Relaxed structures: C2/c Y2SiO5(10-1) on P-3m1 ThCu2P2(0001)

1 cell of Y2SiO5(10-1) on 6 of ThCu2P2(0001), with [010] along [1-100]; the film is strained by +3.3% and −4.0% in the plane and +0.8% along its normal. The learned potential PET-MAD placed the film on the substrate, for up to three pairs of terminations. DFT then relaxed up to 6 Å on each side of the interface, with the rest of the substrate held and the rest of the film rigid, and the same atoms of each slab alone.

The interface (48 Cu, 80 O, 48 P, 16 Si, 24 Th and 32 Y atoms), relaxed in r2SCAN+rVV10:
248
Lattice="0 6.9245 0 -11.9935 0 0 0 0 60.48" pbc="T T F"
Cu -9.998 1.153 7.589
Cu -6.001 1.153 7.589
Cu -2.003 1.153 7.589
Cu -7.999 4.615 7.589
Cu -4.002 4.615 7.589
Cu -0.004 4.615 7.589
P -8 2.308 7.809
P -4.002 2.308 7.809
P -0.004 2.308 7.809
P -9.999 5.77 7.809
P -6.001 5.77 7.809
P -2.003 5.77 7.809
Th -8 0 9.596
Th -4.002 0 9.596
Th -0.004 0 9.596
Th -9.999 3.462 9.596
Th -6.001 3.462 9.596
Th -2.003 3.462 9.596
P -9.996 1.154 11.323
P -5.998 1.154 11.323
P -2.001 1.154 11.323
P -7.997 4.616 11.323
P -3.999 4.616 11.323
P -0.002 4.616 11.323
Cu -7.996 2.308 11.963
Cu -3.998 2.308 11.963
Cu 0 2.308 11.963
Cu -9.995 5.77 11.963
Cu -5.997 5.77 11.963
Cu -1.999 5.77 11.963
Cu -9.995 1.154 13.722
Cu -5.997 1.154 13.722
Cu -1.999 1.154 13.722
Cu -7.996 4.616 13.722
Cu -3.998 4.616 13.722
Cu 0 4.616 13.722
P -7.996 2.308 14.338
P -3.998 2.308 14.338
P 0 2.308 14.338
P -9.995 5.77 14.338
P -5.997 5.77 14.338
P -1.999 5.77 14.338
Th -7.996 0 16.08
Th -3.998 0 16.08
Th 0 0 16.08
Th -9.995 3.462 16.08
Th -5.997 3.462 16.08
Th -1.999 3.462 16.08
P -9.995 1.154 17.823
P -5.997 1.154 17.823
P -1.999 1.154 17.823
P -7.996 4.616 17.823
P -3.998 4.616 17.823
P 0 4.616 17.823
Cu -7.996 2.308 18.439
Cu -3.998 2.308 18.439
Cu 0 2.308 18.439
Cu -9.995 5.77 18.439
Cu -5.997 5.77 18.439
Cu -1.999 5.77 18.439
Cu -9.995 1.154 20.197
Cu -5.997 1.154 20.197
Cu -1.999 1.154 20.197
Cu -7.996 4.616 20.197
Cu -3.998 4.616 20.197
Cu 0 4.616 20.197
P -7.996 2.308 20.813
P -3.998 2.308 20.813
P 0 2.308 20.813
P -9.995 5.77 20.813
P -5.997 5.77 20.813
P -1.999 5.77 20.813
Th -7.996 0 22.555
Th -3.998 0 22.555
Th 0 0 22.555
Th -9.995 3.462 22.555
Th -5.997 3.462 22.555
Th -1.999 3.462 22.555
P -9.995 1.154 24.298
P -5.997 1.154 24.298
P -1.999 1.154 24.298
P -7.996 4.616 24.298
P -3.998 4.616 24.298
P 0 4.616 24.298
Cu -7.996 2.308 24.914
Cu -3.998 2.308 24.914
Cu 0 2.308 24.914
Cu -9.995 5.77 24.914
Cu -5.997 5.77 24.914
Cu -1.999 5.77 24.914
Cu -9.842 1.041 26.67
Cu -5.832 1.02 26.668
Cu -1.837 1.044 26.676
Cu -11.828 4.513 26.66
Cu -7.841 4.501 26.678
Cu -3.841 4.492 26.675
P -11.831 2.215 27.271
P -7.847 2.176 27.26
P -3.844 2.185 27.288
P -5.841 5.647 27.297
P -9.85 5.663 27.282
P -1.834 5.651 27.267
Th -5.882 3.31 29.001
Th -9.829 3.355 29.027
Th -1.83 3.359 29.023
Th -7.872 6.819 29.019
Th -3.804 6.792 29.022
Th -11.862 6.858 29.032
P -11.812 4.569 30.642
P -5.843 0.981 30.736
P -9.879 1.079 30.813
P -3.873 4.477 30.762
P -1.823 1.075 30.905
P -7.85 4.495 30.905
Cu -3.885 2.144 31.058
Cu -5.845 5.629 31.077
Cu -7.817 2.114 31.228
Cu -9.834 5.717 31.175
Cu -1.837 5.654 31.25
Cu -11.836 2.31 31.257
O -1.87 4.921 33.149
O -5.426 3.012 33.245
O -7.907 1.842 33.272
O -11.512 3.425 33.3
Y -9.368 3.504 33.586
Y -3.433 3.446 33.77
O -3.043 1.324 34.042
Si -0.613 4.386 34.02
O -9.077 5.604 33.963
Si -6.612 2.385 34.1
Y -1 0.947 34.6
Y -7.048 5.985 34.626
O -0.082 5.705 34.811
O -1.324 3.296 35.028
O -7.249 3.649 34.958
O -6.174 1.139 35.065
O -4.862 5.53 35.292
O -10.902 1.233 35.441
Y -10.143 6.024 35.849
Y -4.099 0.784 35.854
O -9.893 3.683 35.888
O -3.93 3.132 36.017
O -1.934 0.96 36.568
Si -10.47 2.305 36.583
Si -4.488 4.575 36.569
O -7.987 5.903 36.559
Y -1.783 3.406 37.197
Y -7.768 3.492 37.167
O -3.2 5.242 37.294
O -9.19 1.705 37.377
O -11.66 2.689 37.594
O -5.692 4.313 37.591
O -4.328 0.728 38.149
O -10.328 6.152 38.137
O -6.797 1.718 38.365
O -0.809 5.191 38.362
Y -2.225 0.025 38.573
Y -8.226 6.869 38.575
O -1.957 2.366 39.084
O -7.957 4.527 39.085
Si -5.522 1.108 39.16
Si -11.518 5.791 39.158
Y -11.829 2.545 39.816
Y -5.838 4.349 39.82
O -0.093 0.218 39.906
O -6.103 6.68 39.909
O -5.09 2.208 40.275
O -11.094 4.698 40.28
O -9.753 2.199 40.541
O -3.764 4.691 40.542
O -2.753 0.218 40.913
O -8.761 6.676 40.914
Y -3.017 2.55 40.997
Y -9.02 4.35 41.003
Si -9.332 1.103 41.663
O -0.9 2.373 41.733
O -6.898 4.526 41.734
Si -3.336 5.789 41.66
Y -0.634 0.03 42.244
Y -6.632 6.87 42.245
O -8.066 1.715 42.46
O -2.069 5.199 42.468
O -10.517 0.695 42.676
O -4.527 6.177 42.67
O -3.265 2.737 43.249
O -9.253 4.181 43.256
O -5.715 1.714 43.472
O -11.712 5.159 43.461
Y -1.154 3.406 43.683
Y -7.147 3.487 43.68
O -0.885 1.065 44.193
O -6.879 5.828 44.191
Si -4.447 2.329 44.266
Si -10.444 4.57 44.268
Y -10.76 0.887 44.928
Y -4.757 6.008 44.924
O -11.024 3.218 45.016
O -5.015 3.68 45.013
O -4.023 1.236 45.388
O -10.012 5.67 45.383
O -8.686 1.229 45.65
O -2.681 5.661 45.649
O -1.69 3.214 46.022
O -7.675 3.68 46.021
Y -1.949 0.888 46.111
Y -7.939 6.013 46.105
O -11.82 1.063 46.842
Si -8.258 2.327 46.767
Si -2.261 4.566 46.77
O -5.821 5.835 46.84
Y -11.554 3.407 47.353
Y -5.556 3.492 47.352
O -6.991 1.737 47.576
O -0.994 5.178 47.568
O -9.438 2.709 47.799
O -3.438 4.189 47.807
O -2.101 0.826 48.325
O -8.098 6.078 48.321
O -4.597 1.736 48.546
O -10.594 5.165 48.542
Y -6.018 6.88 48.749
Y -0.021 0.024 48.751
Si -3.315 1.131 49.318
Si -9.312 5.773 49.312
O -11.802 2.467 49.364
O -5.804 4.437 49.363
O -9.859 0.268 49.938
O -3.86 6.636 49.946
Y -9.627 2.585 50.116
Y -3.633 4.318 50.119
O -2.95 2.136 50.548
O -8.948 4.77 50.545
O -0.555 0.109 50.924
O -6.553 6.794 50.92
O -7.66 2.318 51.234
O -1.666 4.586 51.234
Y -0.786 2.446 51.269
Y -6.785 4.458 51.265
O -10.763 2.096 51.937
O -4.771 4.806 51.941
Si -7.142 0.971 52.043
Si -1.144 5.931 52.046
Y -10.334 6.918 52.169
Y -4.337 6.903 52.177
O -8.302 0.137 52.79
O -2.303 6.764 52.794
O -5.833 1.336 52.909
O -11.828 5.559 52.906

The strained slab of C2/c Y2SiO5(10-1) alone (80 O, 16 Si and 32 Y atoms), relaxed in r2SCAN+rVV10:
128
Lattice="0 6.9245 0 -11.9935 0 0 0 0 33.6" pbc="T T F"
O -7.963 2.082 6.886
O -1.966 4.826 6.885
O -5.484 3.264 6.975
O -11.48 3.645 6.975
Y -9.456 3.46 7.583
Y -3.461 3.451 7.585
Si -6.651 2.463 7.741
Si -0.654 4.447 7.74
O -3.019 1.35 7.832
O -9.014 5.561 7.83
Y -1.011 0.996 8.495
Y -7.007 5.914 8.496
O -6.128 1.124 8.565
O -0.131 5.785 8.563
O -1.236 3.325 8.842
O -7.232 3.584 8.843
O -10.833 1.322 9.199
O -4.835 5.588 9.2
Y -4.149 0.85 9.648
Y -10.145 6.06 9.645
O -3.926 3.166 9.826
O -9.922 3.744 9.823
O -1.983 0.977 10.401
Si -10.472 2.318 10.439
Si -4.476 4.591 10.441
O -7.98 5.932 10.401
Y -1.775 3.415 11.014
Y -7.772 3.495 11.015
O -9.193 1.705 11.211
O -3.195 5.204 11.212
O -11.69 2.612 11.432
O -5.694 4.3 11.434
O -4.347 0.735 11.962
O -10.344 6.17 11.958
O -6.8 1.719 12.187
O -0.803 5.192 12.186
Y -2.232 0.032 12.408
Y -8.233 6.875 12.411
O -1.964 2.373 12.919
O -7.963 4.534 12.921
Si -5.529 1.115 12.995
Si -11.525 5.798 12.993
O -0.1 0.225 13.741
Y -11.836 2.552 13.651
Y -5.845 4.355 13.656
O -6.109 6.687 13.744
O -5.097 2.215 14.11
O -11.101 4.705 14.115
O -9.76 2.205 14.377
O -3.771 4.698 14.377
O -2.76 0.224 14.749
O -8.768 6.683 14.75
Y -3.024 2.557 14.833
Y -9.027 4.357 14.838
Si -9.339 1.11 15.498
Si -3.343 5.796 15.495
O -0.906 2.38 15.568
O -6.905 4.532 15.569
Y -0.641 0.037 16.079
Y -6.639 6.876 16.081
O -8.072 1.722 16.295
O -2.076 5.206 16.303
O -10.524 0.701 16.511
O -4.534 6.184 16.505
O -3.272 2.744 17.084
O -9.26 4.188 17.091
O -5.722 1.721 17.308
O -11.719 5.166 17.296
Y -1.161 3.413 17.518
Y -7.154 3.494 17.516
O -0.892 1.072 18.028
O -6.886 5.835 18.027
Si -4.454 2.336 18.101
Si -10.451 4.577 18.103
Y -10.767 0.893 18.763
O -5.022 3.687 18.849
Y -4.764 6.014 18.759
O -11.031 3.225 18.852
O -4.03 1.243 19.223
O -10.019 5.677 19.218
O -8.693 1.236 19.485
O -2.688 5.667 19.484
Y -1.956 0.894 19.946
O -1.697 3.221 19.857
O -7.682 3.687 19.857
Y -7.946 6.019 19.94
Si -8.264 2.334 20.603
Si -2.268 4.572 20.605
O -11.827 1.07 20.677
O -5.828 5.842 20.676
Y -11.561 3.414 21.188
Y -5.563 3.499 21.187
O -6.998 1.744 21.411
O -1.001 5.184 21.403
O -9.445 2.716 21.634
O -3.445 4.196 21.642
O -2.108 0.832 22.16
O -8.104 6.085 22.156
O -4.604 1.742 22.381
O -10.601 5.172 22.377
Y -0.028 0.03 22.586
Y -6.025 6.887 22.584
Si -9.319 5.779 23.147
Si -3.322 1.137 23.153
O -11.809 2.474 23.2
O -5.811 4.444 23.198
O -9.866 0.275 23.773
O -3.867 6.643 23.781
Y -9.634 2.592 23.951
Y -3.64 4.325 23.955
O -2.957 2.143 24.383
O -8.955 4.777 24.38
O -0.562 0.116 24.759
O -6.56 6.801 24.755
O -7.667 2.325 25.069
Y -0.793 2.453 25.104
Y -6.792 4.465 25.1
O -1.673 4.593 25.07
O -10.77 2.102 25.772
O -4.778 4.813 25.776
Si -7.149 0.977 25.879
Si -1.151 5.938 25.881
Y -10.341 0 26.004
Y -4.344 6.91 26.012
O -8.309 0.143 26.625
O -2.31 6.771 26.63
O -5.84 1.343 26.744
O -11.835 5.566 26.741

The interface (48 Cu, 80 O, 48 P, 16 Si, 24 Th and 32 Y atoms), relaxed in r2SCAN+rVV10:
248
Lattice="0 6.9245 0 -11.9935 0 0 0 0 60.48" pbc="T T F"
Cu -9.998 1.153 7.649
Cu -6.001 1.153 7.649
Cu -2.003 1.153 7.649
Cu -7.999 4.615 7.649
Cu -4.002 4.615 7.649
Cu -0.004 4.615 7.649
P -8 2.308 7.869
P -4.002 2.308 7.869
P -0.004 2.308 7.869
P -9.999 5.77 7.869
P -6.001 5.77 7.869
P -2.003 5.77 7.869
Th -8 0 9.656
Th -4.002 0 9.656
Th -0.004 0 9.656
Th -9.999 3.462 9.656
Th -6.001 3.462 9.656
Th -2.003 3.462 9.656
P -9.996 1.154 11.384
P -5.998 1.154 11.384
P -2.001 1.154 11.384
P -7.997 4.616 11.384
P -3.999 4.616 11.384
P -0.002 4.616 11.384
Cu -7.996 2.308 12.024
Cu -3.998 2.308 12.024
Cu 0 2.308 12.024
Cu -9.995 5.77 12.024
Cu -5.997 5.77 12.024
Cu -1.999 5.77 12.024
Cu -9.995 1.154 13.782
Cu -5.997 1.154 13.782
Cu -1.999 1.154 13.782
Cu -7.996 4.616 13.782
Cu -3.998 4.616 13.782
Cu 0 4.616 13.782
P -7.996 2.308 14.398
P -3.998 2.308 14.398
P 0 2.308 14.398
P -9.995 5.77 14.398
P -5.997 5.77 14.398
P -1.999 5.77 14.398
Th -7.996 0 16.141
Th -3.998 0 16.141
Th 0 0 16.141
Th -9.995 3.462 16.141
Th -5.997 3.462 16.141
Th -1.999 3.462 16.141
P -9.995 1.154 17.883
P -5.997 1.154 17.883
P -1.999 1.154 17.883
P -7.996 4.616 17.883
P -3.998 4.616 17.883
P 0 4.616 17.883
Cu -7.996 2.308 18.499
Cu -3.998 2.308 18.499
Cu 0 2.308 18.499
Cu -9.995 5.77 18.499
Cu -5.997 5.77 18.499
Cu -1.999 5.77 18.499
Cu -9.995 1.154 20.257
Cu -5.997 1.154 20.257
Cu -1.999 1.154 20.257
Cu -7.996 4.616 20.257
Cu -3.998 4.616 20.257
Cu 0 4.616 20.257
P -7.996 2.308 20.873
P -3.998 2.308 20.873
P 0 2.308 20.873
P -9.995 5.77 20.873
P -5.997 5.77 20.873
P -1.999 5.77 20.873
Th -7.996 0 22.616
Th -3.998 0 22.616
Th 0 0 22.616
Th -9.995 3.462 22.616
Th -5.997 3.462 22.616
Th -1.999 3.462 22.616
P -9.995 1.154 24.358
P -5.997 1.154 24.358
P -1.999 1.154 24.358
P -7.996 4.616 24.358
P -3.998 4.616 24.358
P 0 4.616 24.358
Cu -7.996 2.308 24.974
Cu -3.998 2.308 24.974
Cu 0 2.308 24.974
Cu -9.995 5.77 24.974
Cu -5.997 5.77 24.974
Cu -1.999 5.77 24.974
Cu -10.017 1.131 26.739
Cu -6.012 1.137 26.74
Cu -2.004 1.136 26.742
Cu -8.005 4.617 26.733
Cu -4.018 4.626 26.733
Cu -0.013 4.591 26.734
P -8.012 2.291 27.334
P -4.015 2.308 27.313
P -10.014 5.753 27.34
P -0.009 2.276 27.358
P -6.007 5.773 27.366
P -2.014 5.756 27.357
Th -8.043 0.008 29.103
Th -3.983 0.063 29.104
Th -6.018 3.43 29.07
Th -2.031 3.438 29.067
Th -9.981 3.452 29.084
Th -0.016 6.863 29.12
P -3.998 4.676 30.727
P -0.029 4.544 30.803
P -7.973 4.618 30.817
P -6.019 1.143 30.919
P -9.996 1.162 30.874
P -1.988 1.116 30.974
Cu -0.033 2.267 31.108
Cu -6.024 5.78 31.075
Cu -4.011 2.36 31.273
Cu -10.011 5.717 31.256
Cu -7.885 2.393 31.527
Cu -1.931 5.65 31.532
O -10.212 5.037 33.146
O -4.35 3.013 33.156
Y -10.153 2.853 33.482
Y -4.222 5.186 33.574
O -3.748 0.397 33.664
O -8.002 2.772 33.736
O -2.048 5.244 33.727
O -9.707 0.715 33.784
Si -4.146 1.858 34.252
Si -10.11 6.154 34.297
Y -1.55 0.419 34.495
Y -7.533 0.682 34.55
O -11.545 6.281 35.036
O -5.53 1.679 35.072
O -2.821 2.187 35.147
O -0.174 2.444 35.143
O -6.156 5.56 35.181
O -8.812 5.83 35.233
O -9.895 3.379 35.639
Y -7.803 3.872 35.724
Y -1.794 4.14 35.685
O -3.889 4.628 35.708
Si -11.204 2.879 36.408
O -7.731 1.607 36.482
Si -5.207 5.126 36.461
O -1.739 6.425 36.456
O -5.934 3.887 37.247
O -11.927 4.116 37.214
Y -11.582 6.476 37.241
Y -5.572 1.537 37.267
O -10.915 1.696 37.464
O -4.934 6.311 37.517
O -3.536 1.729 38.022
O -9.56 6.289 38.046
O -8.514 3.786 38.3
O -2.515 4.236 38.317
Y -8.816 1.5 38.394
Y -2.805 6.509 38.382
O -6.649 1.622 39.132
Si -3.087 2.886 39.058
Si -9.083 5.125 39.061
O -0.65 6.394 39.131
Y -6.383 3.967 39.644
Y -0.385 4.051 39.643
O -1.82 2.296 39.867
O -7.817 5.737 39.858
O -4.279 3.274 40.068
O -10.268 4.716 40.074
O -3.016 6.759 40.647
O -9.004 1.278 40.654
O -11.463 2.256 40.859
O -5.466 5.735 40.871
Y -0.905 0.503 41.081
Y -6.898 0.584 41.079
O -6.63 2.925 41.59
O -0.636 5.087 41.592
Si -10.195 1.667 41.666
Si -4.198 6.35 41.664
Y -4.508 3.104 42.322
Y -10.511 4.908 42.326
O -10.775 0.315 42.415
O -4.766 0.777 42.412
O -9.763 2.767 42.781
O -3.774 5.257 42.786
O -2.432 2.758 43.047
O -8.437 5.25 43.048
O -1.441 0.311 43.42
O -7.426 0.777 43.42
Y -7.69 3.109 43.503
Y -1.7 4.909 43.509
Si -2.012 1.663 44.169
O -5.572 2.932 44.239
O -11.571 5.085 44.24
Si -8.009 6.348 44.166
Y -11.305 0.504 44.751
Y -5.307 0.589 44.75
O -0.745 2.274 44.966
O -6.742 5.758 44.974
O -3.197 1.254 45.182
O -9.2 6.737 45.176
O -7.938 3.296 45.755
O -1.932 4.741 45.762
O -10.388 2.273 45.979
O -4.392 5.718 45.967
Y -11.82 4.047 46.186
Y -5.827 3.966 46.189
O -5.558 1.624 46.699
O -11.552 6.387 46.698
Si -9.12 2.888 46.772
Si -3.123 5.129 46.774
Y -3.439 1.446 47.434
Y -9.43 6.567 47.43
O -3.704 3.777 47.523
O -9.688 4.239 47.52
O -8.682 1.778 47.86
O -2.698 6.239 47.869
O -1.296 1.669 48.293
O -7.293 6.344 48.298
O -6.239 3.908 48.537
O -0.236 4.1 48.532
Y -6.641 1.567 48.665
Y -0.644 6.444 48.657
O -4.496 1.607 49.333
Si -0.945 2.853 49.324
Si -6.944 5.158 49.328
O -10.493 6.407 49.329
Y -10.288 3.985 49.989
Y -4.29 4.031 49.987
O -2.214 3.445 50.088
O -8.213 4.572 50.095
O -11.964 2.401 50.56
O -5.966 5.61 50.561
O -6.722 1.499 50.915
O -9.321 2.121 50.88
O -3.326 5.893 50.888
O -0.726 6.515 50.906
Y -10.613 0.309 51.288
Y -4.612 0.782 51.294
O -4.125 2.881 51.833
O -10.129 5.132 51.835
Si -8.029 1.815 51.855
Si -2.028 6.2 51.854
Y -2.055 2.919 52.209
Y -8.06 5.098 52.214
O -8.485 0.365 52.505
O -2.478 0.726 52.507
O -7.748 3.06 52.834
O -1.741 4.954 52.831

The strained slab of C2/c Y2SiO5(10-1) alone (80 O, 16 Si and 32 Y atoms), relaxed in r2SCAN+rVV10:
128
Lattice="0 6.9245 0 -11.9935 0 0 0 0 33.6" pbc="T T F"
O -4.474 3.072 6.892
O -10.462 4.953 6.893
O -3.748 0.383 7.214
O -9.736 0.717 7.214
Y -10.149 2.916 7.49
Y -4.157 5.109 7.489
Si -4.205 1.827 7.872
O -8.088 2.886 7.891
O -2.095 5.14 7.886
Si -10.199 6.2 7.873
Y -1.625 0.32 8.438
Y -7.619 0.782 8.444
O -5.514 1.514 8.811
O -2.916 2.131 8.849
O -11.512 6.514 8.805
O -8.915 5.897 8.858
O -0.28 2.401 9.169
O -6.278 5.626 9.17
O -10.01 3.43 9.617
O -4.014 4.599 9.616
Y -7.94 4.028 9.738
Y -1.944 3.998 9.734
O -7.734 1.623 10.398
Si -11.286 2.86 10.387
Si -5.289 5.168 10.388
O -1.738 6.403 10.393
Y -5.578 1.576 11.066
Y -11.577 6.454 11.06
O -5.986 3.911 11.178
O -11.986 4.117 11.176
O -10.936 1.682 11.43
O -4.94 6.346 11.431
O -3.521 1.775 11.856
O -9.53 6.25 11.865
O -8.529 3.778 12.203
O -2.54 4.252 12.202
Y -8.807 1.488 12.293
Y -2.809 6.538 12.288
Si -3.085 2.893 12.944
Si -9.082 5.132 12.947
O -6.647 1.629 13.018
O -0.649 6.401 13.017
Y -6.382 3.974 13.529
Y -0.383 4.058 13.528
O -7.815 5.744 13.744
O -1.818 2.303 13.752
O -4.277 3.281 13.954
O -10.267 4.723 13.96
O -9.002 1.285 14.54
O -3.014 6.766 14.533
O -11.461 2.263 14.745
O -5.465 5.742 14.757
Y -0.904 0.51 14.967
Y -6.896 0.591 14.964
O -6.629 2.932 15.476
O -0.634 5.094 15.477
Si -4.196 6.357 15.55
Si -10.193 1.674 15.552
Y -4.506 3.111 16.208
Y -10.51 4.915 16.212
O -10.774 0.322 16.3
O -4.765 0.784 16.297
O -9.762 2.774 16.667
O -3.772 5.264 16.672
O -2.431 2.765 16.933
O -8.435 5.257 16.934
O -1.439 0.318 17.306
O -7.425 0.784 17.305
Y -7.689 3.116 17.389
Y -1.698 4.916 17.395
Si -2.01 1.67 18.054
O -5.571 2.939 18.124
O -11.569 5.092 18.126
Si -8.007 6.355 18.052
Y -11.303 0.511 18.637
Y -5.305 0.596 18.636
O -0.743 2.281 18.852
O -6.74 5.765 18.86
O -3.195 1.261 19.067
O -9.199 6.744 19.062
O -7.936 3.303 19.641
O -1.931 4.748 19.648
O -10.387 2.28 19.864
O -4.39 5.725 19.853
Y -5.825 3.973 20.075
Y -11.818 4.054 20.072
O -5.556 1.631 20.585
O -11.551 6.394 20.583
Si -9.118 2.895 20.657
Si -3.122 5.136 20.66
Y -3.438 1.453 21.32
Y -9.428 6.574 21.315
O -3.702 3.784 21.408
O -9.687 4.247 21.405
O -8.68 1.784 21.746
O -2.697 6.246 21.755
O -1.295 1.676 22.178
O -7.291 6.351 22.184
O -6.238 3.915 22.422
O -0.235 4.107 22.418
Y -0.643 6.451 22.543
Y -6.639 1.574 22.551
O -4.495 1.614 23.219
Si -0.943 2.86 23.21
Si -6.942 5.165 23.214
O -10.492 6.414 23.214
Y -10.286 3.991 23.874
Y -4.288 4.038 23.873
O -2.212 3.452 23.974
O -8.212 4.579 23.981
O -11.962 2.408 24.445
O -5.965 5.617 24.447
O -6.72 1.506 24.801
O -9.319 2.128 24.766
O -3.325 5.9 24.774
O -0.725 6.522 24.792
Y -10.611 0.316 25.174
Y -4.61 0.789 25.18
Si -8.028 1.822 25.741
O -4.123 2.888 25.719
O -10.128 5.139 25.721
Si -2.027 6.207 25.74
Y -2.054 2.926 26.094
Y -8.058 5.105 26.1
O -8.483 0.373 26.391
O -2.476 0.733 26.393
O -7.747 3.067 26.72
O -1.74 4.961 26.716
